Relaxed structures from a DFT study of the etch step (*Ge)GeCl3 + *Ge-Cl → *Ge + *Ge + GeCl4(g) (GeCl4 leaving, with a neighbour's Cl; once the site has reacted with 2 Cl2) on Si0.5Ge0.5(100)-(2×1), with one Cl on each dimer atom

They can include metastable forms and reference structures, such as a clean host or a free molecule. Learned potentials proposed many of the starting structures, and made any amorphous part.

A slab (Cl8Ge27H16Si28), relaxed in r2SCAN+rVV10 with the first 32 atoms held:
79
Lattice="11.0667 0 0 0 11.0667 0 0 0 27.5" pbc="T T F"
H 3.596 0.844 6.008
H 9.13 0.837 6.005
H 4.705 1.918 6.013
H 10.255 1.961 6.027
H 0.814 3.578 6.035
H 6.37 3.603 6.013
H 1.926 4.693 6.019
H 7.489 4.716 6.039
H 9.122 6.337 6.039
H 3.593 6.367 6
H 4.722 7.495 6.027
H 10.248 7.492 6.04
H 0.82 9.111 6.042
H 6.348 9.117 6.04
H 1.931 10.231 6.012
H 7.464 10.232 6.009
Ge 2.767 0 6.954
Ge 8.3 0 6.954
Si 0 2.767 6.954
Ge 5.533 2.767 6.954
Ge 2.767 5.533 6.954
Si 8.3 5.533 6.954
Si 0 8.3 6.954
Si 5.533 8.3 6.954
Si 1.383 1.383 8.337
Ge 6.917 1.383 8.337
Si 4.15 4.15 8.337
Ge 9.683 4.15 8.337
Si 1.383 6.917 8.337
Si 6.917 6.917 8.337
Ge 4.15 9.683 8.337
Ge 9.683 9.683 8.337
Ge 0.025 0.02 9.748
Si 2.733 2.806 9.686
Si 0.037 5.517 9.696
Ge 5.512 5.557 9.702
Ge 2.749 8.284 9.734
Si 8.262 8.289 9.701
Si 5.542 11.06 9.707
Ge 8.34 2.734 9.776
Ge 4.143 1.395 11.023
Si 6.917 4.182 11
Ge 9.652 6.865 11.029
Si 1.347 4.14 11.116
Si 1.413 9.687 11.086
Ge 6.887 9.679 11.144
Si 9.744 1.368 11.183
Ge 4.142 6.94 11.216
Ge 5.608 2.817 12.389
Si 8.234 5.47 12.394
Ge 11.063 8.29 12.395
Si 2.795 11.056 12.397
Si 0.014 2.763 12.543
Ge 8.342 0.003 12.586
Ge 2.693 5.51 12.592
Si 5.516 8.345 12.625
Si 1.449 1.325 13.801
Si 6.946 6.869 13.798
Ge 7.137 1.68 13.918
Ge 9.392 3.937 13.865
Ge 4.205 4.12 13.891
Si 9.746 9.611 13.874
Si 4.158 9.839 13.911
Ge 1.23 6.907 13.999
Si 0.417 10.673 15.026
Si 5.204 0.608 15.113
Ge 3.312 2.206 15.095
Si 10.382 5.844 15.141
Ge 8.785 7.738 15.071
Si 5.653 5.491 15.185
Ge 2.183 8.957 15.155
Cl 6.847 4.33 16.404
Cl 4.526 6.675 16.414
Cl 10.89 0.236 16.889
Cl 5.586 0.05 17.048
Cl 2.779 2.732 17.126
Cl 10.858 5.441 17.093
Cl 8.175 8.236 17.089
Cl 2.391 8.829 17.313
